Relaxed structures from a DFT study of an O vacancy near the interface of amorphous HfO2 on amorphous In3GaZn2O8

They can include metastable forms and reference structures, such as a clean host or a free molecule. Learned potentials proposed many of the starting structures, and made any amorphous part.

A periodic cell (Ga10Hf40In30O159Zn20), relaxed in HSE06:
259
Lattice="11 0 0 0 11 0 0 0 26.6804" pbc="T T T"
O 4.357 5.745 0.34
In 1.705 9.255 0.273
O 5.049 0.001 0.532
O 3.444 8.259 0.727
Ga 0.856 4.113 0.766
O 10.433 5.365 0.847
In 9.697 1.831 0.974
Zn 5.115 1.898 0.973
O 0.322 7.861 1.152
O 7.023 5.275 1.443
Zn 6.893 7.396 1.432
O 7.536 9.624 1.403
O 8.833 7.329 1.574
In 9.655 9.381 1.795
In 1.987 1.003 1.914
O 0.617 2.614 1.93
O 1.868 5.215 1.883
O 0.769 10.273 1.93
In 4.785 9.481 1.96
Zn 7.274 0.396 2.138
In 3.631 6.414 2.147
O 3.61 2.254 2.27
In 8.902 5.273 2.357
Ga 0.736 6.559 2.438
O 9.266 0.418 2.487
O 6.392 2.236 2.533
Zn 5.935 4.114 2.46
O 5.351 7.588 2.742
O 9.178 3.214 2.808
O 3.189 10.545 3.01
O 2.14 7.446 3.28
O 5.904 10.606 3.409
O 4.639 5.016 3.525
Zn 4.628 1.03 3.553
O 10.491 6.017 3.652
In 1.578 9.349 3.705
Zn 3.366 3.485 3.808
O 10.245 9.13 3.893
Zn 7.773 2.394 3.962
In 0.043 3.417 4.014
O 7.915 5.669 4.26
O 0.636 1.353 4.41
In 9.912 0.15 4.535
In 5.758 6.611 4.667
In 9.197 7.43 4.662
O 1.857 4.131 4.756
O 7.23 8.128 4.938
O 7.973 0.672 4.989
O 4.301 2.157 5.056
In 6.554 9.983 5.312
O 7.113 3.095 5.667
O 9.846 3.751 5.675
O 3.84 7.054 5.704
O 1.759 9.348 5.763
Ga 8.092 4.664 5.856
O 4.544 10.047 6.106
In 2.557 5.429 6.213
In 1.468 1.037 6.331
O 6.272 5.47 6.317
Ga 4.017 0.868 6.421
Zn 5.323 3.551 6.493
Ga 3.345 8.648 6.485
O 10.571 0.021 6.568
O 9.857 7.906 6.563
In 7.484 1.444 6.994
Zn 0.245 9.157 6.998
O 7.3 10.373 7.224
O 5.397 1.613 7.389
O 3.803 4.319 7.398
O 8.749 5.306 7.496
O 0.997 5.519 7.529
In 10.536 3.971 7.693
O 0.773 2.183 8.027
Ga 9.096 7.047 7.953
O 8.982 2.299 8.102
Zn 6.385 5.976 8.145
O 2.8 8.21 8.205
In 10.212 0.572 8.599
O 7.479 7.552 8.74
O 6.304 4.075 8.845
O 0.493 9.805 8.872
Zn 1.462 6.721 9
In 6.943 9.695 9.101
Zn 5.243 1.25 9.316
O 10.37 7.03 9.297
In 4.287 4.458 9.423
Zn 1.95 2.093 9.521
O 4.797 10.348 9.635
O 7.141 1.109 9.692
In 2.578 9.654 9.698
O 9.006 10.015 9.718
In 7.961 3.345 9.751
O 10.001 4.218 9.812
O 5.232 6.416 9.821
O 3.876 2.472 9.879
O 2.647 5.612 10.248
Ga 10.463 8.804 10.251
O 10.333 1.193 10.559
O 2.253 0.446 10.66
O 1.32 8.015 10.678
Ga 9.77 5.9 10.784
In 6.98 7.05 10.944
O 6.566 9.07 11.124
In 8.417 0.559 11.238
O 7.991 5.273 11.186
In 3.791 7.098 11.195
O 1.557 2.925 11.275
O 9.13 7.669 11.329
In 10.503 3.022 11.64
Ga 5.092 10.107 11.584
O 8.397 2.683 11.75
O 3.508 9.073 11.663
Zn 0.715 0.397 11.85
In 3.563 1.915 11.938
In 1.996 4.76 12.118
O 10.82 9.661 12.071
O 5.386 0.863 12.243
O 3.984 4.024 12.182
O 10.844 5.22 12.172
O 5.422 6.704 12.567
In 1.334 8.306 12.785
Zn 7.998 4.225 12.909
O 8.033 10.668 13.024
In 9.127 8.786 13.094
O 10.775 1.51 13.178
O 2.594 6.569 13.154
Ga 4.946 5.062 13.306
O 2.565 0.962 13.522
O 5.192 9.834 13.677
O 6.364 4.061 13.823
O 10.701 7.479 13.848
O 1.2 3.921 13.971
Zn 5.874 8.027 13.991
O 7.735 7.75 14.121
Hf 6.348 0.398 14.233
Zn 3.354 10.352 14.336
O 9.187 4.56 14.408
Hf 10.953 5.569 14.382
Zn 9.778 0.715 14.727
Hf 1.173 2.017 14.692
O 2.227 8.744 14.664
O 4.307 5.294 15.04
O 5.196 1.907 15.11
O 8.064 0.434 15.4
Hf 3.129 6.994 15.375
O 0.486 10.932 15.39
Zn 8.278 6.715 15.589
O 10.439 2.418 15.685
O 4.896 7.965 15.68
Hf 5.813 3.882 15.799
O 1.47 5.914 15.819
O 2.452 2.358 16.227
O 9.992 5.936 16.248
O 5.852 10.747 16.186
O 3.109 10.705 16.285
O 7.476 2.793 16.399
Hf 9.248 3.851 16.443
O 6.952 5.436 16.393
Hf 1.361 9.726 16.686
Hf 4.335 1.188 16.861
O 7.643 7.925 17.08
Hf 5.814 8.921 17.211
Hf 7.786 0.91 17.333
O 2.491 7.819 17.273
O 4.64 3.377 17.352
O 10.795 8.277 17.386
O 0.141 4.111 17.595
Hf 0.641 6.398 17.654
O 9.474 10.681 17.674
Hf 2.024 3.306 17.911
O 8.64 4.652 18.219
O 5.946 1.261 18.33
O 9.243 2.076 18.253
Hf 7.087 6.016 18.36
O 5.311 7.384 18.438
Hf 9.044 8.805 18.355
O 4.496 9.892 18.523
O 7.223 10.018 18.523
O 1.287 10.669 18.475
O 3.359 1.868 18.68
O 2.179 5.179 18.706
O 0.898 2.134 19.124
Hf 10.489 0.566 19.237
O 5.976 4.799 19.318
Hf 10.06 3.678 19.442
Hf 3.621 8.143 19.4
Hf 5.244 2.986 19.458
O 10.689 5.875 19.51
O 8.353 7.185 19.509
O 1.51 7.721 19.753
O 10.022 9.491 20.002
Hf 5.896 10.687 20.036
Hf 2.502 0.67 20.099
O 6.829 2.446 20.523
Hf 1.534 5.782 20.642
O 4.521 1.029 20.727
O 9.841 1.943 20.71
O 8.722 4.498 20.733
O 3.628 6.551 20.65
O 2.723 9.71 20.742
O 5.074 9.02 20.903
O 0.643 0.184 21.004
O 0.497 3.993 21.034
O 4.293 3.68 21.148
Hf 9.306 6.339 21.154
Hf 0.712 9.072 21.197
O 7.331 10.633 21.377
O 2.31 1.916 21.722
O 0.113 6.984 21.882
Hf 7.501 3.487 22.012
Hf 0.33 2.141 22.088
O 8.058 7.615 22.104
Hf 4.39 5.485 22.23
O 6.408 5.202 22.38
O 2.26 5.644 22.537
Hf 3.915 9.126 22.603
Hf 4.167 2.142 22.659
Hf 8.217 9.532 22.672
O 1.974 8.56 22.818
O 10.232 9.402 22.801
O 4.229 0.023 23.118
O 8.846 5.349 23.085
O 6.206 2.361 23.266
O 8.903 2.61 23.293
O 4.809 7.359 23.257
O 4.031 4.043 23.628
O 0.6 0.683 23.723
O 0.447 3.251 23.812
Hf 7.245 6.591 23.786
Hf 1.359 6.873 23.836
O 7.253 8.654 24.244
O 8.617 10.916 24.267
O 3.226 1.814 24.554
Hf 9.745 4.199 24.551
Hf 7.535 1.72 24.706
Hf 10.525 10.238 24.695
O 3.766 9.187 24.842
O 10.92 5.924 24.887
O 6.149 0.208 24.962
O 5.747 5.806 24.998
O 2.817 6.294 25.048
O 0.633 8.513 25.242
Hf 4.143 0.102 25.258
Hf 1.189 1.896 25.267
O 8.074 3.521 25.499
O 8.377 6.288 25.475
Hf 3.866 4.329 25.599
Hf 4.486 7.382 25.62
Hf 7.323 9.867 26.051
O 10.871 0.549 26.204
O 10.631 3.102 26.199
O 9.317 9.127 26.162
O 5.344 3.169 26.279
O 2.18 3.506 26.283
Zn 6.795 4.722 26.298
Hf 9.998 7.084 26.367
O 2.4 0.296 26.494
O 6.037 8.309 26.559
O 7.959 0.985 26.675

A periodic cell (Ga10Hf40In30O159Zn20), relaxed in HSE06:
259
Lattice="11 0 0 0 11 0 0 0 26.6804" pbc="T T T"
O 4.287 5.778 0.337
In 1.697 9.245 0.273
O 5.002 0.015 0.56
Ga 0.802 4.069 0.735
O 3.449 8.281 0.748
In 9.6 1.816 0.945
O 10.488 5.389 0.924
Zn 4.968 1.863 1.143
O 0.397 7.761 1.114
O 6.969 5.326 1.43
Zn 6.88 7.425 1.433
O 7.406 9.639 1.467
O 8.842 7.345 1.604
In 9.586 9.394 1.799
O 0.531 2.603 1.884
O 0.67 10.179 1.92
In 1.812 0.932 2.014
O 1.893 4.995 2.04
In 4.802 9.511 1.99
In 3.631 6.505 2.121
Zn 7.167 0.408 2.241
In 8.834 5.272 2.325
Zn 5.867 4.11 2.387
Ga 0.695 6.432 2.386
O 9.191 0.403 2.486
O 3.49 2.112 2.507
O 6.377 2.268 2.533
O 9.079 3.211 2.752
O 5.345 7.609 2.779
O 3.065 10.384 2.982
Zn 2.976 3.79 3.332
O 2.078 7.306 3.279
O 4.555 5.003 3.454
O 5.752 10.698 3.554
O 10.488 5.877 3.662
In 1.508 9.198 3.736
Zn 4.184 0.796 3.901
In 10.906 3.466 3.909
O 10.241 9.086 3.9
Zn 7.692 2.393 3.986
O 0.587 1.336 4.15
O 7.888 5.627 4.245
In 9.916 0.128 4.518
In 5.761 6.558 4.66
In 9.206 7.375 4.671
O 1.818 3.757 4.922
O 7.25 8.093 4.88
O 7.99 0.66 4.987
In 6.605 9.939 5.351
O 3.398 1.266 5.565
O 9.801 3.65 5.638
O 7.056 3.064 5.723
O 3.832 6.827 5.716
O 1.839 9.102 5.78
Ga 8.061 4.634 5.85
In 1.448 1.624 6.02
In 2.628 5.194 6.276
O 6.293 5.476 6.348
O 4.699 9.697 6.271
O 10.771 0.151 6.474
O 9.863 7.98 6.532
Ga 3.388 8.401 6.534
Zn 5.495 3.539 6.933
Zn 0.288 9.231 6.923
Ga 4.077 0.34 7.02
In 7.584 1.398 7.015
O 7.431 10.335 7.243
O 5.498 1.497 7.396
O 8.81 5.354 7.4
O 0.984 5.502 7.43
O 3.828 4.204 7.57
In 10.517 3.993 7.668
O 0.946 2.295 7.921
Ga 9.106 7.097 7.915
O 9.099 2.305 8.063
Zn 6.397 6.052 8.153
O 2.957 8.158 8.357
In 10.357 0.594 8.545
O 7.519 7.576 8.728
O 6.372 4.074 8.824
O 0.579 9.802 8.81
Zn 1.304 6.583 9.002
In 2.729 10.276 9.02
In 7.081 9.669 9.151
O 10.361 7.046 9.253
Zn 5.429 1.264 9.431
Zn 2.074 2.208 9.488
In 4.388 4.468 9.638
O 7.315 1.211 9.706
O 9.135 10.052 9.711
O 4.98 10.331 9.66
In 8.053 3.359 9.776
O 10.047 4.266 9.777
O 5.281 6.456 9.766
O 4.023 2.45 9.901
O 2.678 5.634 10.157
Ga 10.595 8.801 10.256
In 3.589 7.536 10.353
O 10.486 1.268 10.484
O 2.345 0.511 10.635
O 1.29 7.83 10.704
Ga 9.785 5.94 10.798
In 6.955 7.06 11.062
In 8.603 0.594 11.241
O 1.679 3.032 11.222
O 8.005 5.279 11.16
O 6.654 9.093 11.175
O 9.166 7.684 11.321
Ga 5.107 10.057 11.629
In 10.64 3.074 11.659
O 3.526 9.034 11.728
Zn 0.823 0.386 11.804
O 8.541 2.715 11.766
In 3.619 1.935 11.95
O 10.92 9.67 12.023
O 4.089 4.099 12.062
In 2.094 4.886 12.078
O 10.896 5.243 12.141
O 5.433 0.853 12.224
O 5.464 6.765 12.57
In 1.48 8.329 12.752
Zn 8.101 4.248 12.922
O 8.155 10.722 13.018
O 10.853 1.49 13.128
In 9.211 8.805 13.085
Ga 5.038 5.132 13.23
O 2.623 0.979 13.522
O 2.287 6.466 13.453
O 5.245 9.855 13.702
O 6.422 4.064 13.759
O 1.242 3.898 13.91
O 10.762 7.558 13.866
Zn 5.896 8.019 13.999
O 7.783 7.829 14.136
Hf 6.403 0.415 14.214
O 9.293 4.657 14.385
Hf 0.12 5.654 14.368
Zn 3.407 10.363 14.357
Zn 9.807 0.721 14.676
Hf 1.208 2.035 14.672
O 2.28 8.765 14.711
O 4.371 5.303 14.977
O 5.241 1.922 15.071
O 8.103 0.435 15.393
Hf 3.144 6.959 15.386
O 0.509 10.951 15.384
O 10.455 2.44 15.643
Zn 8.364 6.751 15.554
Hf 5.868 3.903 15.736
O 4.908 7.969 15.689
O 1.554 5.827 15.95
O 2.481 2.398 16.217
O 10.075 5.986 16.246
O 5.888 10.781 16.196
O 7.017 5.448 16.346
O 3.136 10.751 16.302
O 7.535 2.812 16.354
Hf 9.296 3.906 16.39
Hf 1.394 9.743 16.659
Hf 4.372 1.24 16.837
O 7.65 7.929 17.078
Hf 5.822 8.936 17.203
Hf 7.802 0.927 17.313
O 4.727 3.385 17.315
O 2.51 7.831 17.318
O 10.815 8.307 17.393
O 0.121 4.099 17.612
Hf 0.656 6.438 17.689
O 9.48 10.686 17.668
Hf 1.996 3.32 17.901
O 8.648 4.656 18.198
O 5.959 1.279 18.331
O 9.243 2.063 18.276
Hf 7.104 6.022 18.323
Hf 9.047 8.816 18.342
O 5.317 7.39 18.434
O 4.505 9.889 18.54
O 7.232 10.027 18.531
O 1.302 10.676 18.474
O 3.373 1.918 18.675
O 2.185 5.157 18.754
O 0.902 2.131 19.13
Hf 10.491 0.562 19.233
O 5.992 4.817 19.312
Hf 5.249 3.009 19.436
Hf 10.037 3.669 19.434
Hf 3.616 8.138 19.373
O 10.684 5.867 19.524
O 8.357 7.184 19.498
O 1.489 7.706 19.757
O 10.017 9.492 20.006
Hf 5.902 10.698 20.033
Hf 2.506 0.675 20.069
O 6.814 2.447 20.529
O 4.512 1.027 20.729
O 9.837 1.932 20.718
O 8.704 4.496 20.736
Hf 1.523 5.769 20.651
O 3.62 6.574 20.676
O 2.719 9.703 20.736
O 5.083 9.038 20.927
O 0.653 0.183 21.004
O 0.476 3.986 21.047
Hf 9.292 6.338 21.14
O 4.306 3.69 21.156
Hf 0.71 9.074 21.188
O 7.326 10.648 21.395
O 2.307 1.923 21.711
O 0.095 6.975 21.898
Hf 7.472 3.493 22.009
Hf 0.33 2.143 22.071
O 8.033 7.601 22.108
Hf 4.38 5.485 22.232
O 6.394 5.211 22.402
O 2.249 5.627 22.55
Hf 3.9 9.137 22.589
Hf 4.145 2.139 22.652
Hf 8.207 9.516 22.66
O 1.957 8.556 22.823
O 10.219 9.404 22.802
O 4.19 0.029 23.137
O 8.829 5.352 23.09
O 6.18 2.353 23.277
O 8.869 2.61 23.293
O 4.791 7.373 23.294
O 4.027 4.037 23.642
O 0.598 0.667 23.735
O 0.407 3.236 23.819
Hf 7.24 6.584 23.807
Hf 1.332 6.866 23.817
O 7.276 8.643 24.267
O 8.599 10.901 24.264
Hf 9.7 4.196 24.545
O 3.196 1.823 24.578
Hf 7.518 1.69 24.679
Hf 10.503 10.246 24.689
O 10.911 5.909 24.907
O 3.714 9.2 24.87
O 6.112 0.188 24.966
O 5.729 5.793 25.017
O 2.788 6.302 25.049
O 0.573 8.504 25.248
Hf 4.101 0.112 25.282
Hf 1.155 1.894 25.27
O 8.015 3.494 25.5
O 8.39 6.253 25.5
Hf 3.83 4.339 25.604
Hf 4.461 7.392 25.598
Hf 7.284 9.874 26.066
O 10.821 0.569 26.2
O 10.565 3.12 26.198
O 9.289 9.14 26.229
O 2.135 3.527 26.274
Zn 6.745 4.687 26.305
Hf 10.016 7.11 26.352
O 2.35 0.301 26.535
O 5.22 3.208 26.483
O 6.024 8.296 26.548
O 7.92 0.949 26.649
